Relaxed point defects in SnB2O5 (P21/c)

Each is one defect in a periodic cell, named by the atoms that it adds and removes. Nearby atoms may have rearranged, and its site needn't be the most stable one. Unless it was free, the lattice is the bulk crystal's, which may come from another functional.

One O vacancy (B32O79Sn16, charge +2), loosely relaxed in r2SCAN:
127
Lattice="8.7572 -6.9674 -0.0062 -8.7572 -6.9674 0.0062 0.0845 -6.9674 -8.895" pbc="T T T"
O 1.085 -11.154 -8.655
O 5.45 -11.153 -8.663
O 1.08 -18.155 -8.637
O -3.323 -11.102 -8.615
B 2.477 -18.336 -8.54
O -2.766 -15.464 -8.389
O 1.516 -15.429 -8.415
O 6.036 -15.427 -8.401
O 1.609 -8.438 -8.355
B 2.134 -12.055 -8.219
B -2.277 -12.031 -8.223
B 6.507 -12.036 -8.232
O -2.904 -13.188 -7.553
O 1.504 -13.195 -7.501
O 5.87 -13.179 -7.53
Sn 0.042 -16.633 -7.384
B -2.291 -14.508 -7.388
B 2.059 -14.539 -7.389
B 6.509 -14.471 -7.388
O -5.202 -14.444 -7.366
Sn 0.029 -9.737 -7.421
Sn 4.524 -9.698 -7.424
O -0.867 -14.485 -7.317
O 3.505 -14.541 -7.332
Sn -4.227 -9.556 -7.297
B 2.259 -7.806 -7.325
O -0.802 -7.456 -7.287
O -1.333 -18.442 -7.214
O -5.758 -11.701 -7.214
O -1.316 -11.52 -7.206
O 3.081 -11.509 -7.21
O 1.385 -15.063 -6.157
O -2.961 -14.995 -6.135
O -7.828 -11.2 -6.053
O -2.94 -8.036 -6.146
O 1.53 -7.745 -6.135
Sn 0.006 -13.149 -5.956
Sn 4.369 -13.117 -5.974
B -6.388 -11.158 -5.988
O -3.417 -11.009 -6.013
O 0.964 -10.972 -6.047
B 2.39 -10.989 -5.979
O 5.337 -10.992 -6.022
B 6.764 -11.013 -5.965
Sn -4.32 -13.125 -5.938
B -1.984 -11.036 -5.94
O -5.826 -9.8 -5.872
O 2.954 -9.632 -5.891
O -1.367 -16.675 -5.778
O -1.38 -9.713 -5.81
Sn -0.036 -6.172 -5.809
B 2.346 -15.589 -5.157
B -2.006 -15.511 -5.113
B -2.006 -8.572 -5.109
B 2.423 -8.496 -5.078
O 7.242 -11.967 -4.956
O 2.883 -11.919 -4.963
O -5.871 -12.024 -4.928
O -1.49 -11.963 -4.942
O 3.42 -14.691 -4.778
O -0.956 -14.617 -4.701
O -0.952 -7.686 -4.676
O 3.494 -7.67 -4.684
O -3.315 -13.239 -4.151
O 1.048 -13.243 -4.208
O -3.35 -6.282 -4.19
O 1.032 -6.292 -4.082
O -7.192 -8.972 -3.97
O -2.82 -8.938 -3.962
O 1.607 -8.922 -3.965
O 5.969 -8.917 -3.944
B -2.28 -12.328 -3.76
B 2.09 -12.336 -3.803
B -2.297 -5.384 -3.784
B 2.108 -5.409 -3.73
O -2.924 -11.181 -3.082
O 1.467 -11.188 -3.101
O 5.851 -11.175 -3.146
B 6.47 -9.858 -2.965
Sn -4.348 -7.786 -2.951
O 1.498 -4.235 -3.039
Sn 0.088 -14.742 -2.928
B -6.694 -9.86 -2.93
O -5.267 -9.869 -2.858
B -2.334 -9.857 -2.938
O -0.899 -9.876 -2.873
B 2.076 -9.882 -2.942
O 7.887 -9.901 -2.875
Sn 0.06 -7.83 -2.872
Sn 4.468 -7.785 -2.894
O 3.033 -12.92 -2.83
O 3.502 -9.893 -2.804
O -1.337 -5.891 -2.758
O -1.316 -12.829 -2.738
O 3.058 -5.951 -2.714
O -3.014 -9.351 -1.7
O 1.356 -9.377 -1.705
O 5.763 -9.383 -1.696
O -7.369 -9.308 -1.693
O 0.952 -13.338 -1.567
Sn -0.043 -11.293 -1.551
Sn 4.486 -11.312 -1.603
O -3.445 -6.394 -1.609
O 5.327 -6.413 -1.57
B -2.003 -13.351 -1.496
Sn -4.409 -11.281 -1.536
O 0.951 -6.46 -1.535
B -2.019 -6.386 -1.51
B 2.379 -6.441 -1.451
B -6.38 -6.34 -1.532
Sn -0.013 -4.343 -1.547
O 7.359 -7.705 -1.378
O 3.002 -7.78 -1.253
O -1.417 -7.693 -1.331
O -5.767 -7.643 -1.29
B -2.06 -8.856 -0.68
B -6.41 -8.81 -0.683
B 6.725 -8.844 -0.693
B 2.237 -8.874 -0.643
O -5.834 -5.286 -0.637
O -1.523 -12.429 -0.476
O 2.859 -5.477 -0.472
O -1.567 -5.421 -0.509
O -1.015 -9.774 -0.294
O -5.406 -9.745 -0.263
O -0.996 -2.795 -0.301
O 3.136 -9.965 -0.069

One B vacancy (B31O80Sn16, charge -3), loosely relaxed in r2SCAN:
127
Lattice="8.7572 -6.9674 -0.0062 -8.7572 -6.9674 0.0062 0.0845 -6.9674 -8.895" pbc="T T T"
O -3.235 -11.131 -8.654
O 5.416 -11.148 -8.655
O 1.164 -18.123 -8.608
O 1.075 -11.111 -8.649
O -2.756 -15.446 -8.403
O 1.629 -15.446 -8.391
O 1.613 -8.501 -8.415
O 6.004 -15.501 -8.342
B -6.503 -12.07 -8.195
B -2.239 -12.061 -8.21
B 2.105 -12.023 -8.222
B 6.467 -12.046 -8.237
O -7.18 -13.225 -7.579
O 1.433 -13.166 -7.577
O 5.845 -13.219 -7.602
O -2.895 -13.189 -7.519
B -2.302 -14.51 -7.359
B 2.083 -14.468 -7.395
B 6.477 -14.519 -7.374
O -5.433 -11.676 -7.359
Sn 0.085 -9.602 -7.374
Sn 4.463 -9.612 -7.383
B 2.128 -7.573 -7.405
Sn 0.191 -16.708 -7.289
O -5.208 -14.559 -7.312
O -0.876 -14.487 -7.291
O 3.494 -14.367 -7.336
Sn -4.42 -9.808 -7.31
O -0.836 -7.496 -7.298
O -1.285 -11.523 -7.195
O 3.04 -11.488 -7.22
O 7.357 -11.506 -7.236
O -2.984 -15.037 -6.141
O 1.402 -14.957 -6.148
O 1.431 -8.05 -6.15
O -2.922 -7.97 -6.09
Sn 0.006 -13.148 -5.977
Sn 4.415 -13.146 -5.967
Sn -4.487 -12.958 -5.973
O -7.966 -11.12 -5.987
O -3.36 -11.007 -5.992
O 0.957 -10.984 -6.038
B 2.384 -11.024 -5.97
O 5.296 -11.031 -6.036
B 6.736 -11.044 -5.968
Sn 0.112 -6.055 -5.97
B -1.952 -11.024 -5.942
O -5.729 -9.623 -5.87
O -1.431 -16.7 -5.771
O -1.36 -9.695 -5.789
O 3.005 -9.725 -5.782
B 2.429 -15.548 -5.193
B -2.044 -15.549 -5.127
B 2.374 -8.574 -5.118
B -1.988 -8.528 -5.104
O 2.856 -11.977 -4.971
O 7.199 -11.987 -4.955
O -1.46 -11.96 -4.93
O -5.786 -12 -4.842
O -0.981 -14.649 -4.714
O 3.416 -14.581 -4.705
O 3.412 -7.684 -4.712
O -0.931 -7.646 -4.692
O -3.321 -13.25 -4.212
O 1.006 -13.232 -4.19
O -3.36 -6.262 -4.138
O 1.074 -6.297 -4.148
O 1.566 -8.955 -3.953
O -7.167 -8.934 -3.981
O -2.777 -8.921 -3.922
O 5.925 -8.924 -3.935
B -2.288 -12.355 -3.784
B 2.074 -12.351 -3.799
B -2.305 -5.363 -3.765
B 2.165 -5.377 -3.815
O -2.921 -11.193 -3.097
O 1.457 -11.198 -3.083
O 5.824 -11.176 -3.073
O 1.486 -4.228 -3.067
Sn 0.058 -14.766 -2.95
B -6.694 -9.867 -2.98
Sn 4.431 -7.726 -2.96
O -5.259 -9.864 -2.866
B -2.303 -9.881 -2.919
B 2.061 -9.88 -2.937
O 3.484 -9.901 -2.865
B 6.419 -9.851 -2.924
O 7.852 -9.883 -2.87
Sn -4.328 -7.78 -2.94
Sn 0.086 -7.76 -2.937
O -1.344 -12.884 -2.761
O 3.022 -12.897 -2.812
O -0.876 -9.918 -2.843
O -1.334 -5.869 -2.744
O 3.071 -5.9 -2.689
O -2.966 -9.4 -1.67
O 1.385 -9.371 -1.689
O 5.752 -9.358 -1.678
O -7.386 -9.35 -1.719
O 0.926 -13.394 -1.605
B -6.401 -6.389 -1.557
O -3.432 -6.425 -1.575
O 0.94 -6.411 -1.562
O 5.32 -6.409 -1.584
B -2.009 -13.354 -1.51
Sn -4.417 -11.27 -1.536
Sn 0.015 -11.248 -1.465
Sn 4.368 -11.246 -1.504
B -2.004 -6.395 -1.5
B 2.369 -6.388 -1.475
Sn -0.004 -4.296 -1.532
O -5.788 -7.7 -1.353
O -1.392 -7.713 -1.363
O 2.973 -7.707 -1.336
O 7.345 -7.7 -1.327
B -6.435 -8.854 -0.691
B 2.337 -8.851 -0.66
B -2.013 -8.866 -0.648
B 6.692 -8.853 -0.641
O -5.918 -5.43 -0.606
O -1.543 -12.391 -0.513
O -1.509 -5.476 -0.48
O 2.833 -5.442 -0.475
O -5.39 -9.757 -0.29
O 3.384 -9.759 -0.279
O -0.995 -2.789 -0.272
O -0.953 -9.749 -0.22

One B vacancy (B31O80Sn16, charge -2, atomic moments summing to 0.9 μB), loosely relaxed in r2SCAN:
127
Lattice="8.7572 -6.9674 -0.0062 -8.7572 -6.9674 0.0062 0.0845 -6.9674 -8.895" pbc="T T T"
O 1.085 -11.107 -8.652
O -3.239 -11.138 -8.65
O 5.452 -11.145 -8.632
O 1.154 -18.087 -8.545
O 5.99 -15.505 -8.35
O -2.766 -15.437 -8.417
O 1.64 -15.413 -8.415
O 1.611 -8.487 -8.405
B -2.244 -12.07 -8.207
B 6.504 -12.054 -8.233
B -6.51 -12.05 -8.181
B 2.12 -12.015 -8.226
O 1.449 -13.153 -7.565
O 5.872 -13.219 -7.593
O -7.201 -13.2 -7.544
O -2.892 -13.197 -7.5
B -2.301 -14.519 -7.368
B 2.096 -14.452 -7.402
B 6.472 -14.535 -7.379
O -5.437 -11.663 -7.354
Sn 0.08 -9.623 -7.382
Sn 4.478 -9.61 -7.371
B 2.123 -7.561 -7.396
Sn 0.199 -16.604 -7.317
O -5.215 -14.536 -7.304
O -0.868 -14.497 -7.306
O 3.502 -14.367 -7.331
Sn -4.406 -9.795 -7.313
O -0.838 -7.53 -7.304
O -1.285 -11.528 -7.194
O 3.058 -11.48 -7.221
O 7.436 -11.542 -7.22
O -2.964 -15.08 -6.155
O 1.392 -14.964 -6.161
O -2.932 -7.989 -6.099
O 1.428 -8.044 -6.139
Sn 0 -13.133 -5.982
Sn 4.424 -13.14 -5.965
Sn -4.504 -12.942 -5.985
B 6.777 -11.064 -5.975
O -3.371 -11.005 -5.988
O 0.967 -10.985 -6.039
B 2.395 -11.02 -5.97
O 5.341 -11.033 -6.041
O -7.993 -11.075 -5.861
B -1.958 -11.028 -5.94
O -5.77 -9.641 -5.892
Sn 0.088 -6.167 -5.945
O -1.365 -16.719 -5.783
O -1.365 -9.704 -5.792
O 3.014 -9.717 -5.782
B 2.422 -15.559 -5.192
B -2.021 -15.556 -5.135
B 2.38 -8.569 -5.112
B -2 -8.547 -5.106
O 2.867 -11.976 -4.973
O 7.241 -12.003 -4.956
O -5.923 -11.997 -4.907
O -1.466 -11.963 -4.931
O -0.975 -14.648 -4.73
O 3.42 -14.6 -4.718
O -0.94 -7.665 -4.688
O 3.411 -7.665 -4.717
O -3.35 -13.235 -4.234
O 1.015 -13.236 -4.199
O -3.346 -6.265 -4.149
O 1.032 -6.305 -4.121
O -7.172 -8.936 -3.979
O 5.941 -8.931 -3.951
O 1.573 -8.951 -3.947
O -2.783 -8.929 -3.922
B -2.296 -12.357 -3.79
B 2.078 -12.351 -3.801
B -2.293 -5.369 -3.764
B 2.109 -5.374 -3.797
O -2.92 -11.199 -3.095
O 1.456 -11.199 -3.088
O 5.833 -11.179 -3.087
O 1.46 -4.222 -3.058
Sn 0.049 -14.759 -2.95
B -6.703 -9.863 -2.968
Sn 4.44 -7.73 -2.966
O -5.267 -9.87 -2.861
B -2.304 -9.888 -2.919
B 2.067 -9.887 -2.943
O 3.489 -9.908 -2.87
B 6.425 -9.854 -2.933
O 7.855 -9.88 -2.873
Sn -4.333 -7.78 -2.941
Sn 0.077 -7.787 -2.917
O -1.361 -12.911 -2.78
O 3.023 -12.898 -2.809
O -0.875 -9.919 -2.835
O -1.335 -5.875 -2.739
O 3.062 -5.881 -2.723
O -2.97 -9.409 -1.67
O 1.392 -9.383 -1.686
O 5.749 -9.361 -1.689
O -7.387 -9.339 -1.711
O 0.915 -13.375 -1.604
B -6.409 -6.379 -1.552
O -3.44 -6.421 -1.579
O 0.942 -6.411 -1.558
O 5.317 -6.407 -1.587
B -2.01 -13.359 -1.519
Sn -4.399 -11.256 -1.52
Sn 0.027 -11.242 -1.451
Sn 4.375 -11.247 -1.507
B -2.011 -6.396 -1.5
B 2.372 -6.377 -1.496
Sn -0.019 -4.301 -1.529
O -1.402 -7.718 -1.367
O 2.976 -7.701 -1.369
O -5.792 -7.686 -1.34
O 7.341 -7.704 -1.321
B -2.025 -8.866 -0.653
B -6.434 -8.843 -0.683
B 2.353 -8.839 -0.675
B 6.686 -8.858 -0.647
O -5.952 -5.401 -0.605
O -1.53 -12.39 -0.524
O -1.515 -5.486 -0.474
O 2.844 -5.439 -0.485
O -5.382 -9.746 -0.279
O 3.391 -9.746 -0.282
O -1.005 -2.8 -0.273
O -0.96 -9.746 -0.215

One Sn vacancy (B32O80Sn15, charge -4), loosely relaxed in r2SCAN:
127
Lattice="8.7572 -6.9674 -0.0062 -8.7572 -6.9674 0.0062 0.0845 -6.9674 -8.895" pbc="T T T"
O 1.098 -18.125 -8.651
O -3.282 -11.156 -8.62
O 5.418 -11.199 -8.649
O 1.076 -11.102 -8.631
O -2.739 -15.472 -8.407
O 1.63 -15.45 -8.374
O 5.935 -15.466 -8.434
O 1.621 -8.472 -8.44
B -6.629 -12.092 -8.203
B -2.247 -12.081 -8.207
B 2.107 -12.013 -8.22
B 6.548 -12.035 -8.207
O -7.176 -13.21 -7.608
O -2.908 -13.224 -7.55
O 1.469 -13.175 -7.576
O 5.984 -13.224 -7.517
Sn 0.058 -16.712 -7.387
B -2.283 -14.532 -7.38
B 2.111 -14.48 -7.384
Sn 4.457 -9.654 -7.382
Sn -4.252 -9.633 -7.36
O -0.838 -7.747 -7.41
B -2.194 -7.618 -7.393
B 2.063 -7.519 -7.385
O -1.362 -18.344 -7.252
O -5.21 -14.548 -7.301
O -0.853 -14.5 -7.303
O 3.542 -14.42 -7.333
Sn 0.102 -9.524 -7.324
O -1.299 -11.581 -7.183
O -5.655 -11.491 -7.205
O 3.053 -11.489 -7.218
O 1.447 -8.141 -6.185
O -2.956 -15.025 -6.142
O 1.486 -14.913 -6.115
O -2.969 -8.111 -6.149
O 1.044 -17.733 -6.022
Sn -4.432 -13.107 -5.98
Sn 0.041 -13.126 -5.977
Sn 4.501 -13.132 -5.977
O -3.407 -11.071 -6.029
B -6.356 -10.955 -5.961
O 0.97 -11.017 -6.023
B 2.403 -11.041 -5.953
O 5.329 -11.031 -6.048
B -1.979 -11.083 -5.941
B 6.809 -11.065 -5.936
O -1.378 -16.675 -5.76
O -1.395 -9.788 -5.755
O -5.651 -9.651 -5.787
O 3.047 -9.758 -5.73
B 2.344 -8.578 -5.152
B -2.006 -15.546 -5.124
B 2.417 -15.483 -5.132
B -2.015 -8.622 -5.08
O 2.881 -12.015 -4.977
O -1.509 -12.026 -4.929
O -5.869 -11.903 -4.936
O 7.212 -11.907 -4.906
O -0.958 -14.63 -4.712
O 3.456 -14.593 -4.698
O -1.055 -7.733 -4.671
O 3.4 -7.657 -4.726
O -3.369 -13.273 -4.193
O 1.021 -13.227 -4.165
O -3.328 -6.278 -4.148
O 1.152 -6.301 -4.132
O -7.155 -8.897 -3.957
O 1.559 -8.938 -3.959
O 5.935 -8.925 -3.955
O -2.877 -9.031 -3.945
B -2.314 -12.392 -3.768
B 2.099 -12.341 -3.789
B 2.061 -5.361 -3.791
B -2.271 -5.333 -3.805
O -2.969 -11.254 -3.075
O 1.476 -11.181 -3.11
O 5.804 -11.174 -3.056
Sn 0.077 -7.584 -3.105
O 1.44 -4.185 -3.083
Sn 0.055 -14.749 -2.925
O -0.929 -10.019 -2.875
O -5.277 -9.872 -2.855
B -2.337 -9.939 -2.931
O 3.482 -9.858 -2.869
B 6.418 -9.855 -2.943
O 7.849 -9.866 -2.874
B -6.705 -9.846 -2.945
B 2.044 -9.845 -2.944
Sn -4.288 -7.792 -2.926
Sn 4.406 -7.77 -2.939
O -1.367 -12.927 -2.762
O 3.049 -12.857 -2.781
O -1.324 -5.83 -2.732
O 3.084 -5.814 -2.711
O -2.995 -9.408 -1.682
O 1.391 -9.392 -1.683
O 5.742 -9.353 -1.705
O -7.388 -9.328 -1.708
O 0.951 -13.36 -1.6
O 5.317 -6.457 -1.569
O -3.433 -6.419 -1.58
B -2.014 -13.379 -1.49
Sn -4.427 -11.28 -1.519
Sn 0.005 -11.245 -1.519
Sn 4.361 -11.228 -1.507
B -6.373 -6.363 -1.522
B -2.006 -6.393 -1.512
O 0.927 -6.346 -1.539
B 2.349 -6.346 -1.492
Sn -0.033 -4.287 -1.504
O -5.771 -7.682 -1.355
O -1.411 -7.71 -1.417
O 2.931 -7.681 -1.37
O 7.364 -7.721 -1.323
B -2.024 -8.851 -0.702
B 6.697 -8.878 -0.668
B -6.43 -8.825 -0.674
B 2.314 -8.847 -0.666
O -1.529 -12.4 -0.518
O -1.53 -5.491 -0.469
O -5.878 -5.405 -0.537
O 2.841 -5.436 -0.471
O -5.381 -9.748 -0.288
O -0.967 -9.731 -0.308
O 3.397 -9.724 -0.266
O -1.044 -2.85 -0.277

One Sn vacancy (B32O80Sn15, charge -3, atomic moments summing to 0.9 μB), loosely relaxed in r2SCAN:
127
Lattice="8.7572 -6.9674 -0.0062 -8.7572 -6.9674 0.0062 0.0845 -6.9674 -8.895" pbc="T T T"
O 1.102 -18.118 -8.659
O 5.417 -11.195 -8.647
O -3.279 -11.146 -8.622
O 1.073 -11.117 -8.636
O -2.739 -15.473 -8.403
O 1.634 -15.45 -8.38
O 5.955 -15.45 -8.428
O 1.613 -8.487 -8.426
B -6.63 -12.089 -8.211
B -2.245 -12.073 -8.213
B 2.11 -12.025 -8.223
B 6.547 -12.025 -8.204
O -7.19 -13.21 -7.625
O -2.902 -13.219 -7.562
O 1.472 -13.183 -7.576
O 5.981 -13.216 -7.5
Sn 0.054 -16.707 -7.386
B 6.523 -14.572 -7.378
B -2.281 -14.528 -7.382
B 2.114 -14.488 -7.385
Sn -4.262 -9.645 -7.361
Sn 4.463 -9.649 -7.383
O -0.845 -7.748 -7.367
B 2.058 -7.513 -7.389
O -5.219 -14.543 -7.301
O -0.851 -14.501 -7.306
O 3.547 -14.428 -7.33
Sn 0.11 -9.583 -7.335
O -1.365 -18.336 -7.25
O -1.294 -11.573 -7.19
O -5.66 -11.497 -7.205
O 3.054 -11.498 -7.217
O -2.974 -8.112 -6.152
O 1.435 -8.121 -6.176
O -2.958 -15.009 -6.138
O 1.486 -14.923 -6.117
O 1.034 -17.741 -6.025
Sn -4.41 -13.115 -5.98
Sn 0.039 -13.147 -5.971
Sn 4.479 -13.112 -5.971
O -3.406 -11.07 -6.028
B -6.369 -10.965 -5.966
O 0.971 -11.023 -6.023
B 2.403 -11.041 -5.953
O 5.323 -11.022 -6.046
B -1.978 -11.084 -5.945
B 6.806 -11.055 -5.933
O -1.382 -16.665 -5.761
O -1.391 -9.784 -5.763
O -5.654 -9.669 -5.776
O 3.033 -9.747 -5.748
B -2.006 -15.54 -5.121
B 2.415 -15.492 -5.13
B -2.018 -8.623 -5.103
B 2.343 -8.574 -5.149
O 2.882 -12.002 -4.967
O -5.903 -11.944 -4.951
O -1.5 -12.022 -4.935
O 7.21 -11.898 -4.905
O -0.96 -14.626 -4.703
O 3.454 -14.597 -4.703
O -1.041 -7.721 -4.707
O 3.388 -7.652 -4.719
O -3.366 -13.261 -4.187
O 1.027 -13.228 -4.166
O -3.331 -6.275 -4.156
O 1.114 -6.319 -4.088
O -7.154 -8.902 -3.952
O 1.555 -8.948 -3.963
O 5.935 -8.926 -3.952
O -2.855 -8.998 -3.946
B -2.305 -12.38 -3.771
B 2.098 -12.343 -3.783
B 2.073 -5.366 -3.783
B -2.27 -5.334 -3.807
O -2.946 -11.23 -3.083
O 1.475 -11.184 -3.099
Sn 0.051 -7.688 -3.056
O 1.439 -4.2 -3.094
O 5.81 -11.175 -3.044
Sn 0.059 -14.749 -2.926
O -0.911 -9.961 -2.88
B -6.702 -9.854 -2.948
O -5.275 -9.885 -2.858
B -2.33 -9.914 -2.934
B 2.051 -9.851 -2.943
O 3.484 -9.862 -2.87
B 6.418 -9.855 -2.939
O 7.85 -9.865 -2.866
Sn -4.3 -7.776 -2.929
Sn 4.42 -7.769 -2.942
O -1.356 -12.904 -2.756
O 3.05 -12.864 -2.778
O -1.325 -5.852 -2.743
O 3.085 -5.822 -2.723
O -2.994 -9.397 -1.687
O 1.388 -9.375 -1.691
O -7.386 -9.345 -1.706
O 5.748 -9.342 -1.699
O 0.951 -13.364 -1.598
O -3.434 -6.42 -1.58
O 0.932 -6.364 -1.578
O 5.32 -6.442 -1.572
B -2.011 -13.365 -1.489
Sn -4.415 -11.278 -1.521
Sn 0 -11.253 -1.522
Sn 4.366 -11.231 -1.51
B -6.374 -6.367 -1.517
B -2.007 -6.389 -1.519
B 2.359 -6.355 -1.503
Sn -0.038 -4.29 -1.517
O -1.408 -7.709 -1.405
O 2.946 -7.681 -1.372
O -5.777 -7.689 -1.348
O 7.371 -7.706 -1.316
B -2.028 -8.855 -0.696
B 6.706 -8.864 -0.672
B -6.433 -8.837 -0.671
B 2.321 -8.841 -0.668
O -1.526 -12.398 -0.508
O -1.53 -5.477 -0.483
O -5.876 -5.405 -0.539
O 2.835 -5.439 -0.481
O -5.384 -9.753 -0.282
O -0.968 -9.736 -0.314
O 3.399 -9.724 -0.271
O -1.031 -2.828 -0.267

One interstitial O atom (B32O81Sn16, charge -2), loosely relaxed in r2SCAN:
129
Lattice="8.7572 -6.9674 -0.0062 -8.7572 -6.9674 0.0062 0.0845 -6.9674 -8.895" pbc="T T T"
O 0.974 -18.329 -8.776
O 1.629 -15.025 -8.653
O 5.431 -11.153 -8.666
O 1.098 -11.111 -8.66
O -3.321 -11.153 -8.622
O -2.754 -15.463 -8.411
O 6.017 -15.477 -8.364
O 1.644 -8.548 -8.385
B -6.663 -12.126 -8.301
B 6.474 -12.052 -8.247
B -2.262 -12.049 -8.216
B 2.131 -12.005 -8.209
O -7.22 -13.277 -7.598
O 5.877 -13.203 -7.556
O -2.886 -13.205 -7.508
O 1.498 -13.087 -7.483
Sn -0.113 -16.718 -7.439
B -2.291 -14.528 -7.369
B 6.5 -14.515 -7.37
B 2.095 -14.437 -7.44
Sn 0.091 -9.659 -7.393
Sn 4.461 -9.649 -7.383
B 2.141 -7.588 -7.402
O 1.768 -16.744 -7.29
O -5.191 -14.546 -7.309
O -0.858 -14.537 -7.301
O 3.555 -14.468 -7.314
Sn -4.402 -9.631 -7.345
O -0.822 -7.52 -7.284
O -1.378 -18.431 -7.241
O -5.703 -11.567 -7.229
O -1.301 -11.518 -7.213
O 3.086 -11.462 -7.207
B -6.63 -10.727 -6.32
O -2.954 -15.066 -6.144
O 1.527 -14.812 -6.087
O -2.913 -8.001 -6.106
O 1.464 -8.041 -6.128
Sn 0.063 -13.17 -5.952
Sn -4.44 -13.031 -5.961
O -3.399 -10.989 -6.046
B -1.975 -11.026 -5.972
O 0.98 -10.968 -6.023
B 2.406 -11.017 -5.954
O 5.326 -11.044 -6.016
Sn 4.427 -13.147 -5.933
O -7.906 -11.288 -5.915
B 6.754 -11.079 -5.944
Sn 0.152 -6.242 -5.878
O -1.36 -9.712 -5.807
O 3.037 -9.721 -5.774
O -1.385 -16.731 -5.732
O -5.694 -9.767 -5.565
B -2.015 -15.554 -5.114
B 2.406 -15.486 -5.118
B -1.977 -8.561 -5.108
B 2.405 -8.585 -5.099
O -1.485 -11.969 -4.956
O 2.867 -11.989 -4.959
O 7.245 -12.038 -4.977
O -5.788 -12.091 -4.877
O -0.961 -14.649 -4.708
O 3.476 -14.614 -4.681
O -0.914 -7.689 -4.657
O 3.448 -7.699 -4.693
O -3.302 -13.268 -4.206
O 0.997 -13.209 -4.141
O 1.122 -6.363 -4.063
O -3.324 -6.289 -4.134
O -2.793 -8.954 -3.967
O 1.584 -8.984 -3.972
O -7.18 -8.874 -3.932
O 5.953 -8.935 -3.936
B -2.288 -12.352 -3.794
B 2.086 -12.355 -3.774
B -2.278 -5.382 -3.767
B 2.182 -5.38 -3.787
O 1.467 -4.2 -3.158
O -2.93 -11.202 -3.099
O 1.471 -11.199 -3.071
O 5.834 -11.188 -3.103
B -6.693 -9.864 -2.969
B -2.32 -9.884 -2.963
Sn 4.467 -7.765 -2.959
Sn 0.065 -14.783 -2.925
O -5.265 -9.863 -2.862
O -0.898 -9.925 -2.891
B 2.066 -9.878 -2.936
O 3.49 -9.923 -2.864
B 6.437 -9.881 -2.932
O 7.866 -9.896 -2.869
Sn -4.294 -7.806 -2.902
Sn 0.131 -7.8 -2.87
O -1.331 -12.866 -2.754
O 3.041 -12.894 -2.782
O -1.32 -5.865 -2.74
O 3.105 -5.773 -2.668
O -3.01 -9.354 -1.722
O 5.76 -9.389 -1.683
O 1.365 -9.328 -1.719
O 1.384 -2.425 -1.702
O 0.949 -13.453 -1.608
Sn -0.052 -11.344 -1.607
O -3.432 -6.414 -1.573
O 5.321 -6.433 -1.597
O 0.957 -6.316 -1.571
Sn 0.021 -4.321 -1.553
B -2.026 -13.374 -1.497
Sn -4.427 -11.276 -1.548
Sn 4.352 -11.242 -1.504
O 2.988 -7.675 -1.511
B -6.382 -6.424 -1.538
B -2.007 -6.373 -1.504
B 2.393 -6.341 -1.488
O -1.397 -7.697 -1.365
O 7.343 -7.716 -1.353
O -5.769 -7.727 -1.34
B -6.421 -8.885 -0.682
B 6.704 -8.871 -0.657
B -2.059 -8.847 -0.708
B 2.327 -8.735 -0.701
O -1.566 -12.433 -0.502
O -5.885 -5.478 -0.538
O -1.536 -5.451 -0.483
O -1.032 -9.782 -0.36
O 2.877 -5.482 -0.425
O -5.367 -9.779 -0.292
O 3.368 -9.681 -0.297
O -0.997 -2.804 -0.28
